Relaxed structures: Pm-3m LaAlO3(110) on I-4 Cu2ZnSnS4(100)

3 cells of LaAlO3(110) on 1 of Cu2ZnSnS4(100), with [1-10] along [010]; the film is strained by +1.1% and −4.9% in the plane and +1.6% along its normal. The learned potential PET-MAD placed the film on the substrate, for up to three pairs of terminations. DFT then relaxed up to 6 Å on each side of the interface, with the rest of the substrate held and the rest of the film rigid, and the same atoms of each slab alone.

The interface (21 Al, 18 Cu, 21 La, 63 O, 36 S, 9 Sn and 9 Zn atoms), relaxed in r2SCAN+rVV10:
177
Lattice="5.3958 0 0 0 10.7689 0 0 0 57.6" pbc="T T F"
S 1.843 4.797 7.159
S 3.369 6.274 7.263
Sn 2.123 8.341 8.373
Zn 5.387 5.524 8.549
Cu 2.264 3.329 8.749
Cu 0.347 10.395 9.139
S 1.499 1.409 9.681
S 4.068 4.079 9.834
S 4.008 9.297 9.847
S 1.252 6.74 10.057
Zn 2.773 10.751 11.145
Sn 0.036 2.68 11.237
Cu 2.706 5.37 11.152
Cu 5.345 8.118 11.3
S 4.066 6.667 12.504
S 1.294 9.521 12.514
S 4.011 1.289 12.63
S 1.458 4.083 12.613
Cu 0 0 13.909
Cu 2.698 2.692 13.909
Zn 0 5.385 13.909
Sn 2.698 8.077 13.909
S 1.393 1.3 15.18
S 3.968 4.085 15.215
S 1.305 6.684 15.337
S 4.125 9.469 15.302
Zn 2.698 0 16.607
Sn 0 2.692 16.607
Cu 2.698 5.385 16.607
Cu 0 8.077 16.607
S 4.091 6.684 17.878
S 1.27 9.469 17.912
S 4.003 1.3 18.035
S 1.428 4.085 18
Cu 0 0 19.305
Cu 2.698 2.692 19.305
Zn 0 5.385 19.305
Sn 2.698 8.077 19.305
S 1.393 1.3 20.576
S 3.968 4.085 20.61
S 1.305 6.684 20.733
S 4.125 9.469 20.698
Zn 2.698 0 22.003
Sn 0 2.692 22.003
Cu 2.698 5.385 22.003
Cu 0 8.077 22.003
S 4.091 6.684 23.274
S 1.27 9.469 23.308
S 4.003 1.3 23.431
S 1.428 4.085 23.396
Cu 0 0 24.701
Cu 2.698 2.692 24.701
Zn 0 5.385 24.701
Sn 2.698 8.077 24.701
S 4.062 3.986 25.915
S 1.395 1.261 25.952
S 1.225 6.787 26.116
S 4.044 9.501 26.186
Cu 2.793 5.483 27.035
Sn 0.003 2.589 27.422
Cu 5.363 8.18 27.568
Zn 2.516 10.764 27.567
S 1.712 4.053 28.376
S 4.125 6.447 28.558
S 3.903 1.397 28.979
S 1.075 9.594 28.957
Zn 0.325 5.271 29.776
Cu 2.733 3.069 30.186
Sn 3.136 8.04 30.225
Cu 4.687 10.295 30.169
S 0.971 7.048 31.053
S 0.74 3.36 31.153
O 3.619 3.365 31.907
O 3.74 7.033 32.004
O 3.955 10.566 31.986
O 2.093 8.852 33.018
O 2.082 1.524 33.066
La 4.903 1.642 33.112
Al 2.257 3.377 33.133
La 4.844 5.176 33.1
Al 2.287 6.997 33.157
La 4.976 8.764 33.205
Al 2.423 10.573 33.213
O 2.252 5.193 33.311
O 0.837 7.009 34.43
O 3.534 3.278 34.534
O 0.845 3.372 34.453
O 0.875 10.562 34.472
O 3.514 7.114 34.576
O 3.567 10.557 34.593
La 2.199 5.183 35.834
O 4.862 5.189 35.768
La 2.19 1.602 35.874
O 4.952 1.592 35.906
Al 4.901 3.384 35.85
Al 4.9 6.988 35.861
La 2.204 8.782 35.907
O 4.968 8.783 35.911
Al 4.932 10.576 35.883
O 0.868 3.426 37.201
O 3.571 3.4 37.229
O 0.879 6.947 37.194
O 3.585 6.981 37.247
O 0.881 10.576 37.232
O 3.578 10.567 37.248
O 2.213 1.598 38.583
La 4.911 1.598 38.583
Al 2.213 3.393 38.583
O 2.213 5.188 38.583
La 4.911 5.188 38.583
Al 2.213 6.983 38.583
O 2.213 8.778 38.583
La 4.911 8.778 38.583
Al 2.213 10.572 38.583
O 0.864 3.393 39.94
O 3.562 3.393 39.94
O 0.864 6.983 39.94
O 3.562 6.983 39.94
O 0.864 10.572 39.94
O 3.562 10.572 39.94
La 2.213 1.598 41.296
O 4.911 1.598 41.296
Al 4.911 3.393 41.296
La 2.213 5.188 41.296
O 4.911 5.188 41.296
Al 4.911 6.983 41.296
La 2.213 8.778 41.296
O 4.911 8.778 41.296
Al 4.911 10.572 41.296
O 0.864 3.393 42.652
O 3.562 3.393 42.652
O 0.864 6.983 42.652
O 3.562 6.983 42.652
O 0.864 10.572 42.652
O 3.562 10.572 42.652
O 2.213 1.598 44.009
La 4.911 1.598 44.009
Al 2.213 3.393 44.009
O 2.213 5.188 44.009
La 4.911 5.188 44.009
Al 2.213 6.983 44.009
O 2.213 8.778 44.009
La 4.911 8.778 44.009
Al 2.213 10.572 44.009
O 3.591 3.393 45.329
O 3.591 6.982 45.329
O 3.591 10.572 45.329
O 0.881 3.393 45.379
O 0.881 6.982 45.379
O 0.881 10.572 45.379
La 2.188 1.6 46.691
O 4.934 1.597 46.727
Al 4.917 3.392 46.725
La 2.188 5.189 46.691
O 4.934 5.186 46.727
Al 4.917 6.982 46.725
La 2.188 8.779 46.691
O 4.934 8.776 46.727
Al 4.917 10.571 46.725
O 3.493 3.392 47.963
O 3.493 6.982 47.963
O 3.493 10.572 47.963
O 0.893 3.393 48.144
O 0.893 6.983 48.144
O 0.893 10.573 48.144
Al 2.418 3.393 49.433
Al 2.418 6.982 49.433
Al 2.418 10.572 49.433
La 4.924 1.6 49.461
La 4.924 5.19 49.461
La 4.924 8.78 49.461
O 2.018 1.598 49.692
O 2.018 5.187 49.692
O 2.018 8.777 49.692
O 3.939 3.394 50.477
O 3.939 6.984 50.477
O 3.939 10.573 50.477

The strained slab of Pm-3m LaAlO3(110) alone (21 Al, 21 La and 63 O atoms), relaxed in r2SCAN+rVV10:
105
Lattice="5.3958 0 0 0 10.7689 0 0 0 32" pbc="T T F"
O 3.932 3.393 6.808
O 3.932 6.983 6.809
O 3.932 10.573 6.808
O 2.027 1.599 7.61
O 2.028 5.188 7.61
O 2.027 8.778 7.61
La 4.935 1.599 7.793
La 4.935 5.188 7.794
La 4.935 8.778 7.794
Al 2.425 3.393 7.857
Al 2.425 6.983 7.857
Al 2.425 10.573 7.857
O 0.897 3.393 9.131
O 0.897 6.983 9.131
O 0.897 10.573 9.131
O 3.499 3.393 9.324
O 3.499 6.983 9.324
O 3.499 10.573 9.323
La 2.195 1.599 10.588
O 4.943 1.599 10.557
Al 4.921 3.393 10.561
La 2.196 5.188 10.588
O 4.943 5.188 10.556
Al 4.921 6.983 10.561
La 2.196 8.778 10.588
O 4.943 8.778 10.556
Al 4.921 10.573 10.561
O 0.888 3.394 11.909
O 0.888 6.983 11.909
O 0.888 10.573 11.909
O 3.598 3.394 11.963
O 3.598 6.983 11.963
O 3.598 10.573 11.963
O 2.218 1.599 13.289
La 4.916 1.599 13.289
Al 2.218 3.393 13.289
O 2.218 5.188 13.289
La 4.916 5.188 13.289
Al 2.218 6.983 13.289
O 2.218 8.778 13.289
La 4.916 8.778 13.289
Al 2.218 10.573 13.289
O 0.869 3.393 14.645
O 3.567 3.393 14.645
O 0.869 6.983 14.645
O 3.567 6.983 14.645
O 0.869 10.573 14.645
O 3.567 10.573 14.645
La 2.218 1.599 16.001
O 4.916 1.599 16.001
Al 4.916 3.393 16.001
La 2.218 5.188 16.001
O 4.916 5.188 16.001
Al 4.916 6.983 16.001
La 2.218 8.778 16.001
O 4.916 8.778 16.001
Al 4.916 10.573 16.001
O 0.869 3.393 17.357
O 3.567 3.393 17.357
O 0.869 6.983 17.357
O 3.567 6.983 17.357
O 0.869 10.573 17.357
O 3.567 10.573 17.357
O 2.218 1.599 18.714
La 4.916 1.599 18.714
Al 2.218 3.393 18.714
O 2.218 5.188 18.714
La 4.916 5.188 18.714
Al 2.218 6.983 18.714
O 2.218 8.778 18.714
La 4.916 8.778 18.714
Al 2.218 10.573 18.714
O 3.595 3.393 20.034
O 3.595 6.982 20.034
O 3.595 10.572 20.034
O 0.886 3.393 20.084
O 0.886 6.983 20.084
O 0.886 10.572 20.084
La 2.193 1.6 21.396
O 4.939 1.597 21.433
Al 4.921 3.392 21.43
La 2.193 5.19 21.396
O 4.939 5.187 21.433
Al 4.921 6.982 21.43
La 2.193 8.779 21.396
O 4.939 8.776 21.433
Al 4.921 10.572 21.43
O 3.498 3.393 22.668
O 3.498 6.982 22.668
O 3.498 10.572 22.668
O 0.897 3.394 22.849
O 0.897 6.983 22.849
O 0.897 10.573 22.849
Al 2.422 3.393 24.139
Al 2.422 6.983 24.139
Al 2.422 10.572 24.139
La 4.928 1.601 24.166
La 4.928 5.19 24.166
La 4.928 8.78 24.166
O 2.023 1.598 24.397
O 2.023 5.188 24.397
O 2.023 8.777 24.397
O 3.944 3.394 25.182
O 3.944 6.984 25.182
O 3.944 10.573 25.182

The interface (21 Al, 18 Cu, 21 La, 63 O, 36 S, 9 Sn and 9 Zn atoms), relaxed in r2SCAN+rVV10:
177
Lattice="5.3958 0 0 0 10.7689 0 0 0 57.6" pbc="T T F"
S 1.429 9.623 6.843
S 3.938 6.584 6.907
Sn 2.661 8.156 8.156
Cu 0.255 10.191 8.549
Zn 5.148 5.97 8.607
Cu 2.686 2.675 9.375
S 1.24 1.166 9.701
S 4.138 4.163 9.753
S 4.058 9.38 9.831
S 1.423 6.748 9.851
Cu 2.729 5.372 11.128
Cu 0.019 8.05 11.112
Zn 2.709 10.719 11.125
Sn 0.029 2.676 11.216
S 4.102 6.687 12.427
S 1.262 9.462 12.465
S 3.975 1.28 12.59
S 1.463 4.11 12.562
Cu 0 0 13.854
Cu 2.698 2.692 13.854
Zn 0 5.385 13.854
Sn 2.698 8.077 13.854
S 1.393 1.3 15.124
S 3.968 4.085 15.159
S 4.125 9.469 15.247
S 1.305 6.684 15.281
Zn 2.698 0 16.552
Sn 0 2.692 16.552
Cu 2.698 5.385 16.552
Cu 0 8.077 16.552
S 4.091 6.684 17.822
S 1.428 4.085 17.945
S 1.27 9.469 17.857
S 4.003 1.3 17.979
Cu 0 0 19.25
Cu 2.698 2.692 19.25
Zn 0 5.385 19.25
Sn 2.698 8.077 19.25
S 1.393 1.3 20.52
S 3.968 4.085 20.555
S 4.125 9.469 20.642
S 1.305 6.684 20.677
Zn 2.698 0 21.948
Sn 0 2.692 21.948
Cu 2.698 5.385 21.948
Cu 0 8.077 21.948
S 4.091 6.684 23.218
S 1.428 4.085 23.34
S 1.27 9.469 23.253
S 4.003 1.3 23.375
Cu 0 0 24.645
Cu 2.698 2.692 24.645
Zn 0 5.385 24.645
Sn 2.698 8.077 24.645
S 1.333 1.373 25.896
S 3.958 4.089 25.969
S 4.135 9.486 26.017
S 1.31 6.635 26.055
Zn 2.604 0.014 27.242
Cu 5.314 7.972 27.314
Sn 0.02 2.776 27.404
Cu 2.57 5.268 27.403
S 1.427 9.269 28.431
S 3.98 6.627 28.58
S 3.906 1.394 28.781
S 1.483 3.968 28.963
Cu 5.265 10.482 29.332
Zn 0.449 5.9 29.551
Sn 3.231 8.466 30.145
Cu 3.786 2.631 30.58
S 1.272 7.176 31.249
S 0.24 0.012 31.468
O 4.066 3.398 32.269
O 4.126 10.727 32.291
O 4.07 6.987 32.429
O 2.322 1.67 33.334
La 5.176 5.272 33.337
O 2.317 5.16 33.411
Al 2.559 7.007 33.419
La 5.172 8.771 33.387
Al 2.665 3.424 33.53
O 2.47 8.887 33.474
La 5.216 1.699 33.617
Al 2.563 10.668 33.564
O 1.05 7.045 34.682
O 1.155 3.405 34.819
O 1.133 10.656 34.818
O 3.828 3.433 34.906
O 3.795 10.738 34.898
O 3.69 6.968 34.953
O 5.136 8.832 36.137
Al 5.18 3.463 36.222
La 2.436 5.248 36.179
O 5.218 5.243 36.197
Al 5.137 7.032 36.17
La 2.455 8.816 36.17
Al 5.165 10.624 36.205
La 2.458 1.658 36.269
O 5.197 1.66 36.254
O 1.15 7.063 37.498
O 1.122 3.448 37.57
O 3.822 3.458 37.573
O 3.856 7.037 37.597
O 1.121 10.609 37.55
O 3.825 10.623 37.572
O 2.464 1.655 38.918
La 5.162 1.655 38.918
Al 2.464 3.45 38.918
O 2.464 5.245 38.918
La 5.162 5.245 38.918
Al 2.464 7.04 38.918
O 2.464 8.834 38.918
La 5.162 8.834 38.918
Al 2.464 10.629 38.918
O 1.115 3.45 40.274
O 3.813 3.45 40.274
O 1.115 7.04 40.274
O 3.813 7.04 40.274
O 1.115 10.629 40.274
O 3.813 10.629 40.274
La 2.464 1.655 41.63
O 5.162 1.655 41.63
Al 5.162 3.45 41.63
La 2.464 5.245 41.63
O 5.162 5.245 41.63
Al 5.162 7.04 41.63
La 2.464 8.834 41.63
O 5.162 8.834 41.63
Al 5.162 10.629 41.63
O 1.115 3.45 42.987
O 3.813 3.45 42.987
O 1.115 7.04 42.987
O 3.813 7.04 42.987
O 1.115 10.629 42.987
O 3.813 10.629 42.987
O 2.464 1.655 44.343
La 5.162 1.655 44.343
Al 2.464 3.45 44.343
O 2.464 5.245 44.343
La 5.162 5.245 44.343
Al 2.464 7.04 44.343
O 2.464 8.834 44.343
La 5.162 8.834 44.343
Al 2.464 10.629 44.343
O 1.133 3.45 45.713
O 3.842 3.449 45.663
O 1.133 7.039 45.713
O 3.842 7.039 45.663
O 1.133 10.629 45.713
O 3.842 10.629 45.663
La 2.44 1.657 47.026
La 2.44 5.246 47.026
La 2.44 8.836 47.026
O 5.186 1.654 47.062
Al 5.168 3.449 47.059
O 5.186 5.243 47.062
Al 5.168 7.038 47.059
O 5.186 8.833 47.062
Al 5.168 10.628 47.059
O 3.745 3.449 48.298
O 3.745 7.039 48.298
O 3.745 10.628 48.298
O 1.144 3.45 48.478
O 1.144 7.04 48.478
O 1.144 10.629 48.478
La 5.175 1.657 49.796
Al 2.669 3.45 49.768
La 5.175 5.247 49.796
Al 2.669 7.039 49.768
La 5.175 8.836 49.796
Al 2.669 10.629 49.768
O 2.269 1.655 50.027
O 2.269 5.244 50.027
O 2.269 8.834 50.027
O 4.191 3.451 50.812
O 4.191 7.04 50.812
O 4.191 10.63 50.812
